Relaxed structures from a DFT study of CCN adsorbed on Al/Co-terminated CoAl(110)

They can include metastable forms and reference structures, such as a clean host or a free molecule. Learned potentials proposed many of the starting structures, and made any amorphous part.

A slab (Al32C2Co32N), relaxed in rev-vdW-DF2 with the first 32 atoms held:
67
Lattice="9.8332 0 0 -3.2777 9.2708 0 0 0 22.5" pbc="T T F"
Al 0 0 6
Co 2.458 0 6
Al 4.917 0 6
Co 7.375 0 6
Co -0.819 2.318 6
Al 1.639 2.318 6
Co 4.097 2.318 6
Al 6.555 2.318 6
Al -1.639 4.635 6
Co 0.819 4.635 6
Al 3.278 4.635 6
Co 5.736 4.635 6
Co -2.458 6.953 6
Al 0 6.953 6
Co 2.458 6.953 6
Al 4.917 6.953 6
Co 0.819 1.159 8.007
Al 3.278 1.159 8.007
Co 5.736 1.159 8.007
Al 8.194 1.159 8.007
Al 0 3.477 8.007
Co 2.458 3.477 8.007
Al 4.917 3.477 8.007
Co 7.375 3.477 8.007
Co -0.819 5.794 8.007
Al 1.639 5.794 8.007
Co 4.097 5.794 8.007
Al 6.555 5.794 8.007
Al -1.639 8.112 8.007
Co 0.819 8.112 8.007
Al 3.278 8.112 8.007
Co 5.736 8.112 8.007
Co 7.365 0.009 10.013
Al 1.639 2.318 10.008
Co 4.11 2.311 10.013
Al 6.556 2.318 9.989
Co 9.002 2.324 10.013
Al -1.633 4.643 10.013
Co 0.814 4.636 10.002
Al 3.273 4.639 10.018
Co 5.747 4.626 10.013
Co -2.455 6.948 10.002
Al 0 6.953 10.021
Co 2.455 6.958 10.002
Al 4.917 6.953 10.008
Al -3.272 9.267 10.018
Co -0.813 9.27 10.002
Al 1.634 9.263 10.013
Co 0.841 1.171 11.933
Co 2.438 3.464 11.933
Co -0.826 5.785 11.946
Co 4.102 5.818 11.933
Co 0.826 8.121 11.946
Co 5.732 8.088 11.933
Co 5.788 1.232 12.004
Co 7.324 3.404 12.003
Al 1.646 5.789 12.134
Al -1.645 8.117 12.134
Al 8.268 1.107 12.151
Al 3.294 1.169 12.157
Al -0.015 3.466 12.157
Al 4.845 3.528 12.153
Al 6.552 5.776 12.157
Al 3.282 8.13 12.157
C 6.561 2.315 13.281
C 6.57 2.311 14.674
N 6.58 2.308 15.849

A slab (Al32C2Co32N), relaxed in rev-vdW-DF2 with the first 32 atoms held:
67
Lattice="9.8332 0 0 -3.2777 9.2708 0 0 0 22.5" pbc="T T F"
Al 0 0 6
Co 2.458 0 6
Al 4.917 0 6
Co 7.375 0 6
Co -0.819 2.318 6
Al 1.639 2.318 6
Co 4.097 2.318 6
Al 6.555 2.318 6
Al -1.639 4.635 6
Co 0.819 4.635 6
Al 3.278 4.635 6
Co 5.736 4.635 6
Co -2.458 6.953 6
Al 0 6.953 6
Co 2.458 6.953 6
Al 4.917 6.953 6
Co 0.819 1.159 8.007
Al 3.278 1.159 8.007
Co 5.736 1.159 8.007
Al 8.194 1.159 8.007
Al 0 3.477 8.007
Co 2.458 3.477 8.007
Al 4.917 3.477 8.007
Co 7.375 3.477 8.007
Co -0.819 5.794 8.007
Al 1.639 5.794 8.007
Co 4.097 5.794 8.007
Al 6.555 5.794 8.007
Al -1.639 8.112 8.007
Co 0.819 8.112 8.007
Al 3.278 8.112 8.007
Co 5.736 8.112 8.007
Al 0 0 10.036
Co 2.462 -0.001 10.014
Co -0.811 2.306 10.005
Al 1.634 2.318 10.014
Co 4.102 2.34 9.973
Al 6.569 2.329 9.977
Co 0.828 4.63 10.017
Al 3.267 4.635 10.045
Co 5.722 4.64 9.999
Al 8.182 4.629 10.006
Al 4.905 6.948 10.006
Al -0.003 6.96 10.035
Co 2.433 6.958 10.027
Co 7.372 6.955 10.003
Al 1.661 9.254 10.021
Co 4.103 9.267 9.996
Al 3.498 1.18 11.937
Co 5.832 1.236 11.896
Co 7.338 3.458 11.934
Co -0.848 5.765 11.914
Co 4.082 5.82 11.949
Co 5.682 8.079 11.935
Co 0.776 1.243 12.028
Co 2.362 3.404 12.072
Al -0.096 3.516 12.135
Al 1.628 5.772 12.133
Al -1.746 8.055 12.125
Co 0.791 8.109 12.053
Al 3.247 8.14 12.135
Al 8.208 1.155 12.156
Al 4.902 3.514 12.15
Al 6.534 5.768 12.155
C 2.113 2.018 13.292
N -0.486 8.803 13.411
C 2.164 0.693 13.478

A slab (Al32C2Co32N), relaxed in rev-vdW-DF2 with the first 32 atoms held:
67
Lattice="9.8332 0 0 -3.2777 9.2708 0 0 0 22.5" pbc="T T F"
Al 0 0 6
Co 2.458 0 6
Al 4.917 0 6
Co 7.375 0 6
Co -0.819 2.318 6
Al 1.639 2.318 6
Co 4.097 2.318 6
Al 6.555 2.318 6
Al -1.639 4.635 6
Co 0.819 4.635 6
Al 3.278 4.635 6
Co 5.736 4.635 6
Co -2.458 6.953 6
Al 0 6.953 6
Co 2.458 6.953 6
Al 4.917 6.953 6
Co 0.819 1.159 8.007
Al 3.278 1.159 8.007
Co 5.736 1.159 8.007
Al 8.194 1.159 8.007
Al 0 3.477 8.007
Co 2.458 3.477 8.007
Al 4.917 3.477 8.007
Co 7.375 3.477 8.007
Co -0.819 5.794 8.007
Al 1.639 5.794 8.007
Co 4.097 5.794 8.007
Al 6.555 5.794 8.007
Al -1.639 8.112 8.007
Co 0.819 8.112 8.007
Al 3.278 8.112 8.007
Co 5.736 8.112 8.007
Co 2.446 0.013 10.009
Al 4.908 0.001 9.991
Co -0.795 2.303 10.001
Co 4.089 2.323 10.01
Al 6.577 2.309 9.999
Al -1.629 4.622 9.991
Co 0.837 4.64 10.027
Al 3.261 4.616 9.976
Co 5.745 4.628 9.983
Co 2.467 6.944 10.043
Al -0.009 6.967 10.003
Al 4.925 6.962 9.989
Co 7.364 6.963 10.016
Co 4.108 9.25 10.018
Al 1.652 2.33 10.064
Al 6.555 9.259 10.051
Co 5.756 1.135 11.9
Co 7.452 3.441 11.929
Co 4.293 5.62 11.857
Co -0.826 5.761 11.904
Co 0.81 8.149 11.918
Co 0.831 1.139 11.977
Al 8.205 1.127 12.122
Al 3.298 1.181 12.147
Al 5.067 3.368 12.11
Al 0.039 3.467 12.118
Co 2.612 3.579 12.084
Al 6.669 5.711 12.149
Co 5.697 7.952 12.09
Al -1.629 8.08 12.146
Al 3.206 8.181 12.145
Al 1.5 5.883 12.15
C 4.551 7.067 13.316
N 2.871 5.15 13.354
C 3.699 6.098 13.657

A slab (Al32C2Co32N), relaxed in rev-vdW-DF2 with the first 32 atoms held:
67
Lattice="9.8332 0 0 -3.2777 9.2708 0 0 0 22.5" pbc="T T F"
Al 0 0 6
Co 2.458 0 6
Al 4.917 0 6
Co 7.375 0 6
Co -0.819 2.318 6
Al 1.639 2.318 6
Co 4.097 2.318 6
Al 6.555 2.318 6
Al -1.639 4.635 6
Co 0.819 4.635 6
Al 3.278 4.635 6
Co 5.736 4.635 6
Co -2.458 6.953 6
Al 0 6.953 6
Co 2.458 6.953 6
Al 4.917 6.953 6
Co 0.819 1.159 8.007
Al 3.278 1.159 8.007
Co 5.736 1.159 8.007
Al 8.194 1.159 8.007
Al 0 3.477 8.007
Co 2.458 3.477 8.007
Al 4.917 3.477 8.007
Co 7.375 3.477 8.007
Co -0.819 5.794 8.007
Al 1.639 5.794 8.007
Co 4.097 5.794 8.007
Al 6.555 5.794 8.007
Al -1.639 8.112 8.007
Co 0.819 8.112 8.007
Al 3.278 8.112 8.007
Co 5.736 8.112 8.007
Co 7.358 0.007 10.009
Al 9.816 0.004 10.003
Al 1.654 2.313 9.991
Co 4.119 2.301 10.002
Co 9 2.325 10.016
Co 0.828 4.63 9.983
Al 3.293 4.619 9.999
Co 5.759 4.632 10.018
Al 8.188 4.625 9.99
Co -2.447 6.949 10.042
Al 0.012 6.976 9.976
Co 2.451 6.959 10.009
Al 4.912 6.961 9.991
Co -0.819 9.253 10.027
Al 6.565 2.322 10.051
Al 1.631 9.255 10.064
Co 0.847 1.177 11.904
Co 2.517 3.417 11.929
Co -0.59 5.669 11.857
Co 4.125 5.783 11.9
Co 5.696 8.109 11.917
Co 5.757 1.155 11.977
Al 3.299 1.126 12.119
Al 8.226 1.16 12.146
Al 0.116 3.398 12.149
Al 4.949 3.478 12.122
Co 7.511 3.567 12.09
Al 1.79 5.69 12.109
Al 6.467 5.841 12.144
Co 0.774 7.935 12.082
Al 3.263 8.086 12.147
Al -1.77 8.215 12.151
C 7.963 4.943 13.316
N -0.623 7.166 13.354
C -1.241 6.07 13.655

A slab (Al32C2Co32N), relaxed in rev-vdW-DF2 with the first 32 atoms held:
67
Lattice="9.8332 0 0 -3.2777 9.2708 0 0 0 22.5" pbc="T T F"
Al 0 0 6
Co 2.458 0 6
Al 4.917 0 6
Co 7.375 0 6
Co -0.819 2.318 6
Al 1.639 2.318 6
Co 4.097 2.318 6
Al 6.555 2.318 6
Al -1.639 4.635 6
Co 0.819 4.635 6
Al 3.278 4.635 6
Co 5.736 4.635 6
Co -2.458 6.953 6
Al 0 6.953 6
Co 2.458 6.953 6
Al 4.917 6.953 6
Co 0.819 1.159 8.007
Al 3.278 1.159 8.007
Co 5.736 1.159 8.007
Al 8.194 1.159 8.007
Al 0 3.477 8.007
Co 2.458 3.477 8.007
Al 4.917 3.477 8.007
Co 7.375 3.477 8.007
Co -0.819 5.794 8.007
Al 1.639 5.794 8.007
Co 4.097 5.794 8.007
Al 6.555 5.794 8.007
Al -1.639 8.112 8.007
Co 0.819 8.112 8.007
Al 3.278 8.112 8.007
Co 5.736 8.112 8.007
Al 9.823 -0.001 10.008
Co -0.8 2.329 10.033
Al 1.652 2.333 9.986
Co 4.1 2.321 9.989
Al 6.549 2.323 9.994
Al -1.64 4.641 10.003
Co 0.822 4.623 10.015
Al 3.282 4.644 10.015
Co 5.732 4.641 9.994
Al 0.007 6.945 10.019
Co -2.458 6.973 10.041
Co 2.467 6.951 10.002
Al 4.922 6.95 10.024
Co -0.852 9.266 10.04
Al 1.632 9.264 9.999
Co 4.095 9.252 9.988
Co 5.714 1.154 11.916
Co 2.479 3.467 11.911
Co 7.366 3.485 11.915
Co -0.813 5.752 11.931
Co 0.857 8.105 11.931
Co 0.864 1.179 11.955
Al 8.075 1.192 12.017
Co 4.109 5.804 11.952
Co 5.742 8.201 12.042
Al 3.328 1.134 12.084
Al 4.923 3.477 12.133
Al 1.637 5.785 12.135
Al 6.567 5.785 12.12
Al 3.285 8.119 12.152
Al -0.059 3.49 12.321
Al -1.517 8.008 12.295
C -2.936 8.957 13.36
C 0.334 0.947 13.847
N 0.347 2.185 13.828
